Relaxed structures: Pnnm FeSe2(010) on Pnma Sn2S3(001)

6 cells of FeSe2(010) on 3 of Sn2S3(001), with [100] along [1-10]; the film is strained by +2.7% and −4.0% in the plane and +0.2% along its normal. The learned potential PET-MAD placed the film on the substrate, for up to three pairs of terminations. DFT then relaxed up to 6 Å on each side of the interface, with the rest of the substrate held and the rest of the film rigid, and the same atoms of each slab alone.

The interface (48 Fe, 72 S, 96 Se and 48 Sn atoms), relaxed in r2SCAN+rVV10:
264
Lattice="3.7552 8.9544 0 -11.2655 0 0 0 0 64" pbc="T T F"
S -4.696 7.045 6.58
S -0.941 7.045 6.58
S 2.814 7.045 6.58
Sn -6.572 8.735 7.294
Sn -2.817 8.735 7.294
Sn 0.939 8.735 7.294
S -6.576 4.22 8.049
S -2.821 4.22 8.049
S 0.934 4.22 8.049
Sn -8.451 5.845 8.787
Sn -4.696 5.845 8.787
Sn -0.94 5.845 8.787
S -8.453 1.445 9.563
S -4.697 1.445 9.563
S -0.942 1.445 9.563
S -6.573 7.45 9.588
S -2.818 7.45 9.588
S 0.938 7.45 9.588
Sn -6.572 3.029 10.313
Sn -2.817 3.029 10.313
Sn 0.938 3.029 10.313
S -8.449 4.663 11.077
S -4.694 4.663 11.077
S -0.939 4.663 11.077
Sn -8.449 0.17 11.957
Sn -4.694 0.17 11.957
Sn -0.939 0.17 11.957
S -10.327 1.918 12.576
S -6.572 1.918 12.576
S -2.816 1.918 12.576
S -6.572 6.395 13.643
S -2.816 6.395 13.643
S 0.939 6.395 13.643
Sn -8.449 4.647 14.262
Sn -4.694 4.647 14.262
Sn -0.939 4.647 14.262
S -8.449 0.178 15.134
S -4.694 0.178 15.134
S -0.939 0.178 15.134
Sn -6.572 7.49 15.903
Sn -2.816 7.49 15.903
Sn 0.939 7.49 15.903
S -6.572 3.023 16.581
S -2.816 3.023 16.581
S 0.939 3.023 16.581
S -8.449 5.931 16.69
S -4.694 5.931 16.69
S -0.939 5.931 16.69
Sn -8.449 1.464 17.367
Sn -4.694 1.464 17.367
Sn -0.939 1.464 17.367
S -6.572 8.777 18.137
S -2.816 8.777 18.137
S 0.939 8.777 18.137
Sn -6.572 4.308 19.009
Sn -2.816 4.308 19.009
Sn 0.939 4.308 19.009
S -8.449 2.559 19.627
S -4.694 2.559 19.627
S -0.939 2.559 19.627
S -4.694 7.037 20.695
S -0.939 7.037 20.695
S 2.816 7.037 20.695
Sn -6.572 8.785 21.313
Sn -2.816 8.785 21.313
Sn 0.939 8.785 21.313
S -6.571 4.3 22.185
S -2.816 4.3 22.185
S 0.939 4.3 22.185
Sn -8.449 5.942 22.955
Sn -4.694 5.942 22.955
Sn -0.939 5.942 22.955
S -8.449 1.454 23.632
S -4.694 1.454 23.632
S -0.939 1.454 23.632
S -6.572 7.5 23.741
S -2.816 7.5 23.741
S 0.939 7.5 23.741
Sn -6.572 3.013 24.419
Sn -2.816 3.013 24.419
Sn 0.939 3.013 24.419
S -8.449 4.655 25.188
S -4.694 4.655 25.188
S -0.939 4.655 25.188
Sn -8.449 0.17 26.06
Sn -4.694 0.17 26.06
Sn -0.939 0.17 26.06
S -10.327 1.918 26.679
S -6.572 1.918 26.679
S -2.816 1.918 26.679
S -6.572 6.395 27.746
S -2.816 6.395 27.746
S 0.939 6.395 27.746
Sn -8.449 4.647 28.365
Sn -4.694 4.647 28.365
Sn -0.939 4.647 28.365
S -8.443 0.147 29.183
S -0.966 0.147 29.293
S -4.712 0.224 29.293
Sn -6.609 7.459 30.031
Sn -2.796 7.508 30.014
Sn 0.916 7.512 30.006
S 0.763 2.875 30.616
S -0.939 5.929 30.741
S -2.818 2.876 30.829
S -6.48 3.039 30.811
S -8.491 5.874 30.794
S -4.678 5.93 30.815
Sn -8.494 1.411 31.337
Sn -4.688 1.377 31.622
Sn -0.976 1.282 31.654
S 0.888 8.619 32.342
S -6.543 8.657 32.26
S -2.834 8.756 32.299
Sn 0.795 4.203 33.022
Sn -2.635 4.497 33.049
Sn -6.739 4.431 33.065
S -8.604 2.52 33.478
S -1.038 2.441 33.974
S -4.599 3.118 33.971
Se -3.57 0.783 35.631
Se -4.768 6.924 35.622
Se 3.365 8.351 35.599
Se -1.618 5.481 35.709
Se -6.71 2.329 35.823
Se 1.523 4.042 35.816
Fe -1.395 1.402 36.384
Fe -4.54 2.804 36.403
Fe -7.627 4.36 36.604
Fe 0.483 5.911 36.612
Fe -2.675 7.375 36.571
Fe -5.8 8.826 36.551
Se 0.731 1.941 37.143
Se -2.397 3.447 37.087
Se -5.472 4.933 37.122
Se 2.661 6.481 37.183
Se -0.502 7.975 37.207
Se -7.424 0.456 37.252
Se -1.757 0.495 38.533
Se -4.882 1.974 38.565
Se -8.013 3.458 38.621
Se 0.116 4.959 38.603
Se -3.013 6.442 38.586
Se -6.143 7.926 38.583
Fe 1.109 2.931 39.322
Fe -2.018 4.419 39.305
Fe -5.133 5.915 39.317
Fe 3 7.431 39.327
Fe -0.126 8.921 39.337
Fe -7.014 1.436 39.364
Se -9.153 0.9 40.089
Se -1.022 2.386 40.058
Se -4.145 3.875 40.064
Se -7.268 5.386 40.087
Se 0.87 6.886 40.09
Se -2.253 8.368 40.096
Se -3.516 0.903 41.453
Se -6.646 2.395 41.453
Se 1.491 3.887 41.453
Se -1.639 5.38 41.453
Se -4.768 6.872 41.453
Se 3.368 8.365 41.453
Fe -1.384 1.437 42.206
Fe -4.514 2.929 42.206
Fe -7.643 4.422 42.206
Fe 0.493 5.914 42.206
Fe -2.636 7.407 42.206
Fe -5.765 8.899 42.206
Se -7.386 0.478 42.957
Se 0.75 1.971 42.957
Se -2.379 3.463 42.957
Se -5.508 4.955 42.957
Se 2.628 6.448 42.957
Se -0.501 7.94 42.957
Se -1.754 0.478 44.332
Se -4.883 1.97 44.332
Se -8.012 3.463 44.332
Se 0.124 4.955 44.332
Se -3.005 6.448 44.332
Se -6.135 7.94 44.332
Fe -7.016 1.435 45.083
Fe 1.12 2.928 45.083
Fe -2.009 4.42 45.083
Fe -5.138 5.913 45.083
Fe 2.998 7.405 45.083
Fe -0.132 8.897 45.083
Se -9.149 0.902 45.834
Se -1.013 2.395 45.834
Se -4.143 3.887 45.834
Se -7.272 5.38 45.834
Se 0.864 6.872 45.834
Se -2.265 8.364 45.834
Se -3.516 0.903 47.208
Se -6.646 2.395 47.208
Se 1.491 3.887 47.208
Se -1.639 5.38 47.208
Se -4.768 6.872 47.208
Se 3.368 8.365 47.208
Fe -1.384 1.437 47.961
Fe -4.514 2.929 47.961
Fe -7.643 4.422 47.961
Fe 0.493 5.914 47.961
Fe -2.636 7.407 47.961
Fe -5.765 8.899 47.961
Se -7.386 0.478 48.712
Se 0.75 1.971 48.712
Se -2.379 3.463 48.712
Se -5.508 4.955 48.712
Se 2.628 6.448 48.712
Se -0.501 7.94 48.712
Se -1.754 0.478 50.087
Se -4.883 1.97 50.087
Se -8.012 3.463 50.087
Se 0.124 4.955 50.087
Se -3.005 6.448 50.087
Se -6.135 7.94 50.087
Fe -7.016 1.435 50.838
Fe 1.12 2.928 50.838
Fe -2.009 4.42 50.838
Fe -5.138 5.913 50.838
Fe 2.998 7.405 50.838
Fe -0.132 8.897 50.838
Se -9.149 0.902 51.589
Se -1.013 2.395 51.589
Se -4.143 3.887 51.589
Se -7.272 5.38 51.589
Se 0.864 6.872 51.589
Se -2.265 8.364 51.589
Se -3.52 0.9 52.958
Se -6.649 2.393 52.958
Se 1.487 3.885 52.958
Se -1.642 5.378 52.958
Se -4.772 6.87 52.958
Se 3.365 8.362 52.958
Fe -1.385 1.444 53.708
Fe -4.514 2.936 53.708
Fe -7.644 4.429 53.708
Fe 0.493 5.921 53.708
Fe -2.637 7.413 53.708
Fe -5.766 8.906 53.708
Se -7.392 0.464 54.46
Se 0.744 1.956 54.46
Se -2.385 3.449 54.46
Se -5.515 4.941 54.46
Se 2.621 6.434 54.46
Se -0.508 7.926 54.46
Se -1.744 0.483 55.896
Se -4.873 1.975 55.896
Se -8.003 3.468 55.896
Se 0.134 4.96 55.896
Se -2.996 6.453 55.896
Se -6.125 7.945 55.896
Fe -7.04 1.339 56.464
Fe 1.096 2.832 56.464
Fe -2.033 4.324 56.464
Fe -5.162 5.816 56.464
Fe 2.974 7.309 56.464
Fe -0.155 8.801 56.464
Se -9.14 0.931 57.392
Se -1.004 2.424 57.392
Se -4.133 3.916 57.392
Se -7.263 5.409 57.392
Se 0.874 6.901 57.392
Se -2.256 8.393 57.392

The strained slab of Pnnm FeSe2(010) alone (48 Fe and 96 Se atoms), relaxed in r2SCAN+rVV10:
144
Lattice="3.7552 8.9544 0 -11.2655 0 0 0 0 35.84" pbc="T T F"
Se -3.551 0.96 7.04
Se -6.68 2.453 7.04
Se 1.456 3.945 7.04
Se -1.673 5.438 7.04
Se -4.803 6.93 7.04
Se 3.333 8.422 7.04
Fe -1.449 1.358 7.96
Fe -4.578 2.851 7.96
Fe -7.707 4.343 7.96
Fe 0.429 5.836 7.96
Fe -2.7 7.328 7.96
Fe -5.83 8.82 7.96
Se -7.424 0.467 8.56
Se 0.713 1.96 8.56
Se -2.417 3.452 8.56
Se -5.546 4.944 8.56
Se 2.59 6.437 8.56
Se -0.539 7.929 8.56
Se -1.795 0.458 9.98
Se -4.924 1.951 9.98
Se -8.054 3.443 9.98
Se 0.083 4.936 9.98
Se -3.047 6.428 9.98
Se -6.176 7.92 9.98
Fe -7.053 1.431 10.726
Fe 1.084 2.923 10.726
Fe -2.046 4.416 10.726
Fe -5.175 5.908 10.726
Fe 2.961 7.401 10.726
Fe -0.168 8.893 10.726
Se -9.184 0.889 11.48
Se -1.048 2.381 11.48
Se -4.177 3.874 11.48
Se -7.306 5.366 11.48
Se 0.83 6.858 11.48
Se -2.299 8.351 11.48
Se -3.552 0.889 12.852
Se -6.681 2.382 12.852
Se 1.455 3.874 12.852
Se -1.674 5.367 12.852
Se -4.804 6.859 12.852
Se 3.333 8.351 12.852
Fe -1.42 1.424 13.605
Fe -4.55 2.916 13.605
Fe -7.679 4.409 13.605
Fe 0.457 5.901 13.605
Fe -2.672 7.393 13.605
Fe -5.801 8.886 13.605
Se -7.422 0.465 14.356
Se 0.715 1.957 14.356
Se -2.415 3.45 14.356
Se -5.544 4.942 14.356
Se 2.592 6.435 14.356
Se -0.537 7.927 14.356
Se -1.789 0.465 15.73
Se -4.919 1.957 15.73
Se -8.048 3.45 15.73
Se 0.088 4.942 15.73
Se -3.041 6.434 15.73
Se -6.17 7.927 15.73
Fe -7.052 1.422 16.482
Fe 1.084 2.914 16.482
Fe -2.045 4.407 16.482
Fe -5.174 5.899 16.482
Fe 2.962 7.392 16.482
Fe -0.167 8.884 16.482
Se -9.185 0.889 17.232
Se -1.049 2.381 17.232
Se -4.178 3.874 17.232
Se -7.308 5.366 17.232
Se 0.829 6.859 17.232
Se -2.301 8.351 17.232
Se -3.552 0.889 18.607
Se -6.681 2.382 18.607
Se 1.455 3.874 18.607
Se -1.674 5.367 18.607
Se -4.804 6.859 18.607
Se 3.333 8.351 18.607
Fe -1.42 1.424 19.359
Fe -4.55 2.916 19.359
Fe -7.679 4.409 19.359
Fe 0.457 5.901 19.359
Fe -2.672 7.393 19.359
Fe -5.801 8.886 19.359
Se -7.422 0.465 20.111
Se 0.715 1.957 20.111
Se -2.415 3.45 20.111
Se -5.544 4.942 20.111
Se 2.592 6.435 20.111
Se -0.537 7.927 20.111
Se -1.789 0.465 21.485
Se -4.919 1.957 21.485
Se -8.048 3.45 21.485
Se 0.088 4.942 21.485
Se -3.041 6.434 21.485
Se -6.17 7.927 21.485
Fe -7.052 1.422 22.237
Fe 1.084 2.914 22.237
Fe -2.045 4.407 22.237
Fe -5.174 5.899 22.237
Fe 2.962 7.392 22.237
Fe -0.167 8.884 22.237
Se -9.185 0.889 22.987
Se -1.049 2.381 22.987
Se -4.178 3.874 22.987
Se -7.308 5.366 22.987
Se 0.829 6.859 22.987
Se -2.301 8.351 22.987
Se -3.556 0.887 24.356
Se -6.685 2.379 24.356
Se 1.451 3.872 24.356
Se -1.678 5.364 24.356
Se -4.808 6.857 24.356
Se 3.329 8.349 24.356
Fe -1.421 1.431 25.107
Fe -4.55 2.923 25.107
Fe -7.679 4.415 25.107
Fe 0.457 5.908 25.107
Fe -2.673 7.4 25.107
Fe -5.802 8.893 25.107
Se -7.428 0.451 25.859
Se 0.708 1.943 25.859
Se -2.421 3.436 25.859
Se -5.551 4.928 25.859
Se 2.586 6.42 25.859
Se -0.544 7.913 25.859
Se -1.78 0.47 27.294
Se -4.909 1.962 27.294
Se -8.038 3.454 27.294
Se 0.098 4.947 27.294
Se -3.031 6.439 27.294
Se -6.161 7.932 27.294
Fe -7.076 1.326 27.862
Fe 1.06 2.818 27.862
Fe -2.069 4.311 27.862
Fe -5.198 5.803 27.862
Fe 2.938 7.295 27.862
Fe -0.191 8.788 27.862
Se -9.176 0.918 28.791
Se -1.04 2.41 28.791
Se -4.169 3.903 28.791
Se -7.298 5.395 28.791
Se 0.838 6.888 28.791
Se -2.292 8.38 28.791
